Relaxed structures: P42/mnm MnF2(100) on F-43m SiGe(110)

4 cells of MnF2(100) on 3 of SiGe(110), with [001] along [1-1-2]; the film is strained by +2.9% and −0.9% in the plane and −1.1% along its normal. The learned potential PET-MAD placed the film on the substrate, for up to three pairs of terminations. DFT then relaxed up to 6 Å on each side of the interface, with the rest of the substrate held and the rest of the film rigid, and the same atoms of each slab alone.

The interface (64 F, 36 Ge, 6 H, 32 Mn and 36 Si atoms), relaxed in r2SCAN+rVV10:
174
Lattice="3.9106 5.5305 0 -7.8213 5.5305 0 0 0 56" pbc="T T F"
H 0.014 0.519 6.683
H -1.949 3.64 6.653
H 1.962 3.64 6.653
H -3.897 6.05 6.683
H 0.014 6.05 6.683
H -1.949 9.171 6.653
Si 0.007 1.399 7.89
Ge -1.948 2.748 7.905
Si -3.903 6.929 7.89
Si 0.007 6.929 7.89
Ge -5.858 8.278 7.905
Ge -1.948 8.278 7.905
Si -5.86 4.153 9.824
Si -1.95 4.153 9.824
Si 1.961 4.153 9.824
Ge -7.814 5.533 9.825
Ge -3.903 5.533 9.825
Ge 0.007 5.533 9.825
Si 0.003 1.384 11.778
Ge -1.952 2.767 11.78
Si -3.908 6.914 11.778
Si 0.003 6.914 11.778
Ge -5.862 8.297 11.78
Ge -1.952 8.297 11.78
Ge 0 0 13.733
Si -5.866 4.148 13.733
Si -1.955 4.148 13.733
Si 1.955 4.148 13.733
Ge -3.911 5.53 13.733
Ge 0 5.531 13.733
Si 0 1.383 15.689
Ge -1.955 2.765 15.689
Ge 1.955 2.765 15.689
Si -3.911 6.913 15.689
Si 0 6.913 15.689
Ge -1.955 8.296 15.689
Ge 0 0 17.644
Si -5.866 4.148 17.644
Si -1.955 4.148 17.644
Si 1.955 4.148 17.644
Ge -3.911 5.53 17.644
Ge 0 5.531 17.644
Si 0 1.383 19.599
Ge -1.955 2.765 19.599
Ge 1.955 2.765 19.599
Si -3.911 6.913 19.599
Si 0 6.913 19.599
Ge -1.955 8.296 19.599
Ge 0 0 21.555
Si -5.866 4.148 21.555
Si -1.955 4.148 21.555
Si 1.955 4.148 21.555
Ge -3.911 5.53 21.555
Ge 0 5.531 21.555
Si 0 1.383 23.51
Ge -1.955 2.765 23.51
Ge 1.955 2.765 23.51
Si -3.911 6.913 23.51
Si 0 6.913 23.51
Ge -1.955 8.296 23.51
Si -1.968 4.139 25.438
Ge -3.941 5.486 25.441
Si 1.957 4.13 25.479
Ge -0.004 5.504 25.459
Ge 3.893 5.541 25.486
Si -1.995 9.652 25.464
Ge -2.001 2.696 27.331
Si -0.021 6.83 27.444
Si -3.989 6.877 27.383
Ge -1.982 8.183 27.37
Si 0.019 1.39 27.455
Ge 1.938 2.814 27.479
Si -1.873 4.189 29.16
Ge -4.027 5.322 29.229
Si -2.202 9.644 29.215
Ge 0.046 5.534 29.447
Ge -0.091 0.117 29.472
Si 1.983 4.057 29.532
F -1.806 3.112 30.478
F -2.329 8.708 30.594
F -4.337 6.425 30.776
Mn -4.835 8.402 31.577
Mn -6.876 5.794 31.804
Mn -0.608 5.72 31.869
F 1.449 6.376 32.101
Mn -2.82 2.875 32.275
F -2.497 4.893 32.53
F 1.405 2.022 32.747
F -0.766 7.643 32.651
F -4.357 10.143 32.781
F -5.487 4.843 33.037
F -3.601 7.601 33.132
F 0.177 4.653 33.421
F -1.58 2.405 33.762
Mn -3.77 5.707 34.037
Mn 2.064 5.697 34.009
Mn -1.937 8.497 34.095
Mn 0.318 2.828 34.409
F -3.934 3.747 34.929
F -0.004 0.817 34.978
F -2.034 6.503 35.013
F 2.013 3.824 35.075
F -4.972 6.534 35.529
F 0.912 6.505 35.579
F -2.937 9.254 35.664
F -0.878 3.682 35.878
Mn -2.763 2.911 36.524
Mn -6.673 5.676 36.524
Mn -0.807 5.676 36.524
Mn -4.718 8.441 36.524
F 1.359 2.07 37.462
F -2.552 4.835 37.462
F 3.314 4.835 37.462
F -0.596 7.601 37.462
F -1.574 2.07 37.978
F -5.485 4.835 37.978
F 0.381 4.835 37.978
F -3.529 7.601 37.978
Mn 0.17 2.911 38.915
Mn -3.74 5.676 38.915
Mn 2.126 5.676 38.915
Mn -1.785 8.441 38.915
F -0.04 0.986 39.853
F -3.951 3.751 39.853
F 1.915 3.751 39.853
F -1.996 6.516 39.853
F -1.018 3.751 40.369
F -4.929 6.516 40.369
F 0.937 6.516 40.369
F -2.973 9.282 40.369
Mn -2.763 2.911 41.306
Mn -6.673 5.676 41.306
Mn -0.807 5.676 41.306
Mn -4.718 8.441 41.306
F 1.359 2.07 42.244
F -2.552 4.835 42.244
F 3.314 4.835 42.244
F -0.596 7.601 42.244
F -1.574 2.07 42.76
F -5.485 4.835 42.76
F 0.381 4.835 42.76
F -3.529 7.601 42.76
Mn 0.17 2.911 43.697
Mn -3.74 5.676 43.697
Mn 2.126 5.676 43.697
Mn -1.785 8.441 43.697
F -0.04 0.986 44.635
F -3.951 3.751 44.635
F 1.915 3.751 44.635
F -1.996 6.516 44.635
F -1.018 3.751 45.151
F -4.929 6.516 45.151
F 0.937 6.516 45.151
F -2.973 9.282 45.151
Mn -2.763 2.911 46.089
Mn -6.673 5.676 46.089
Mn -0.807 5.676 46.089
Mn -4.718 8.441 46.089
F 1.359 2.07 47.026
F -2.552 4.835 47.026
F 3.314 4.835 47.026
F -0.596 7.601 47.026
F -1.574 2.07 47.542
F -5.485 4.835 47.542
F 0.381 4.835 47.542
F -3.529 7.601 47.542
Mn 0.17 2.911 48.48
Mn -3.74 5.676 48.48
Mn 2.126 5.676 48.48
Mn -1.785 8.441 48.48
F -0.04 0.986 49.417
F -3.951 3.751 49.417
F 1.915 3.751 49.417
F -1.996 6.516 49.417

The strained slab of P42/mnm MnF2(100) alone (64 F and 32 Mn atoms), relaxed in r2SCAN+rVV10:
96
Lattice="3.9106 5.5305 0 -7.8213 5.5305 0 0 0 32" pbc="T T F"
F -1.202 3.648 6.716
F -5.112 6.413 6.715
F 0.754 6.413 6.716
F -3.157 9.178 6.716
Mn -2.737 2.658 7.602
Mn -6.646 5.423 7.601
Mn -0.781 5.424 7.601
Mn -4.692 8.189 7.602
F 1.283 1.889 8.512
F -2.626 4.654 8.513
F 3.239 4.655 8.512
F -0.671 7.419 8.513
F -1.615 1.866 9.119
F -5.525 4.631 9.118
F 0.34 4.631 9.119
F -3.57 7.396 9.118
Mn 0.141 2.699 10.027
Mn -3.769 5.463 10.026
Mn 2.096 5.464 10.026
Mn -1.815 8.229 10.027
F -0.084 0.783 10.953
F -3.994 3.548 10.953
F 1.871 3.549 10.954
F -2.038 6.313 10.952
F -1.066 3.551 11.483
F -4.976 6.316 11.483
F 0.889 6.317 11.482
F -3.021 9.082 11.483
Mn -2.807 2.708 12.413
Mn -6.717 5.473 12.413
Mn -0.851 5.473 12.413
Mn -4.762 8.238 12.413
F 1.315 1.868 13.351
F -2.596 4.633 13.351
F 3.27 4.633 13.351
F -0.64 7.398 13.351
F -1.618 1.867 13.867
F -5.529 4.633 13.867
F 0.337 4.633 13.867
F -3.573 7.398 13.867
Mn 0.126 2.708 14.805
Mn -3.784 5.473 14.805
Mn 2.082 5.473 14.805
Mn -1.829 8.238 14.805
F -0.084 0.783 15.742
F -3.995 3.548 15.742
F 1.871 3.548 15.742
F -2.04 6.314 15.742
F -1.062 3.548 16.258
F -4.973 6.314 16.258
F 0.893 6.314 16.258
F -3.017 9.079 16.258
Mn -2.807 2.708 17.195
Mn -6.717 5.473 17.195
Mn -0.851 5.473 17.195
Mn -4.762 8.238 17.195
F 1.315 1.868 18.133
F -2.596 4.633 18.133
F 3.27 4.633 18.133
F -0.64 7.398 18.133
F -1.618 1.867 18.649
F -5.529 4.633 18.649
F 0.337 4.633 18.649
F -3.573 7.398 18.649
Mn 0.126 2.708 19.587
Mn -3.784 5.473 19.587
Mn 2.082 5.473 19.587
Mn -1.829 8.238 19.587
F -0.084 0.783 20.524
F -3.995 3.548 20.524
F 1.871 3.548 20.524
F -2.04 6.314 20.524
F -1.062 3.548 21.04
F -4.973 6.314 21.04
F 0.893 6.314 21.04
F -3.017 9.079 21.04
Mn -2.807 2.708 21.978
Mn -6.717 5.473 21.978
Mn -0.851 5.473 21.978
Mn -4.762 8.238 21.978
F 1.315 1.868 22.915
F -2.596 4.633 22.915
F 3.27 4.633 22.915
F -0.64 7.398 22.915
F -1.618 1.867 23.431
F -5.529 4.633 23.431
F 0.337 4.633 23.431
F -3.573 7.398 23.431
Mn 0.126 2.708 24.369
Mn -3.784 5.473 24.369
Mn 2.082 5.473 24.369
Mn -1.829 8.238 24.369
F -0.084 0.783 25.306
F -3.995 3.548 25.306
F 1.871 3.548 25.306
F -2.04 6.314 25.306
